Relaxed structures: F-43m InP(110) on Fd-3m Lu2Ti2O7(110)

3 cells of InP(110) on 1 of Lu2Ti2O7(110), with [1-1-2] along [1-10]; the film is strained by −2.5% and −2.5% in the plane and +2.1% along its normal. The learned potential PET-MAD placed the film on the substrate, for up to three pairs of terminations. DFT then relaxed up to 6 Å on each side of the interface, with the rest of the substrate held and the rest of the film rigid, and the same atoms of each slab alone.

The strained slab of F-43m InP(110) alone (33 In and 33 P atoms), relaxed in r2SCAN+rVV10:
66
Lattice="7.0265 0 0 0 9.937 0 0 0 35.84" pbc="T T F"
P 5.643 2.361 7.046
P 3.301 5.673 7.046
P 0.958 8.986 7.046
In 0.828 1.44 7.72
In 5.513 4.753 7.72
In 3.17 8.065 7.72
In 4.691 1.683 9.327
In 2.349 4.996 9.326
In 0.006 8.308 9.326
P 2.3 2.479 9.459
P 6.985 5.791 9.458
P 4.643 9.103 9.459
P 5.785 2.463 11.518
P 3.443 5.776 11.518
P 1.1 9.088 11.518
In 1.15 1.669 11.578
In 5.835 4.982 11.578
In 3.492 8.294 11.578
In 4.68 1.685 13.671
P 2.299 2.484 13.671
In 2.338 4.997 13.671
P 6.983 5.796 13.671
In 7.022 8.31 13.671
P 4.641 9.108 13.671
In 1.167 1.685 15.796
P 5.812 2.484 15.796
In 5.851 4.997 15.796
P 3.47 5.796 15.796
In 3.509 8.31 15.796
P 1.127 9.108 15.796
In 4.68 1.685 17.921
P 2.299 2.484 17.921
In 2.338 4.997 17.921
P 6.983 5.796 17.921
In 7.022 8.31 17.921
P 4.641 9.108 17.921
In 1.167 1.685 20.046
P 5.812 2.484 20.046
In 5.851 4.997 20.046
P 3.47 5.796 20.046
In 3.509 8.31 20.046
P 1.127 9.108 20.046
In 4.68 1.685 22.17
P 2.299 2.484 22.17
In 2.338 4.997 22.17
P 6.983 5.796 22.17
In 7.022 8.31 22.17
P 4.641 9.108 22.17
In 1.149 1.67 24.258
P 5.786 2.465 24.318
In 5.833 4.982 24.258
P 3.444 5.777 24.318
In 3.491 8.294 24.258
P 1.102 9.09 24.318
P 2.295 2.477 26.381
P 6.98 5.79 26.381
P 4.638 9.102 26.381
In 4.677 1.678 26.499
In 2.335 4.99 26.499
In 7.02 8.303 26.499
In 0.826 1.439 28.11
In 5.51 4.752 28.11
In 3.168 8.064 28.11
P 5.649 2.364 28.783
P 3.307 5.677 28.783
P 0.965 8.989 28.783
